Relaxed structures from a DFT study of Ta5B6 (Cmmm)

They can include metastable forms and reference structures, such as a clean host or a free molecule. Learned potentials proposed many of the starting structures, and made any amorphous part.

A crystal (Ta5B6), relaxed in rev-vdW-DF2:
{"group": "Cmmm", "cell": {"a": 3.144, "b": 22.676, "c": 3.294}, "sites": [["B", "4i", 0, 0.2733, 0], ["B", "4j", 0, 0.0824, 0.5], ["B", "4j", 0, 0.4604, 0.5], ["Ta", "2a", 0, 0, 0], ["Ta", "4i", 0, 0.3855, 0], ["Ta", "4j", 0, 0.1943, 0.5]]}
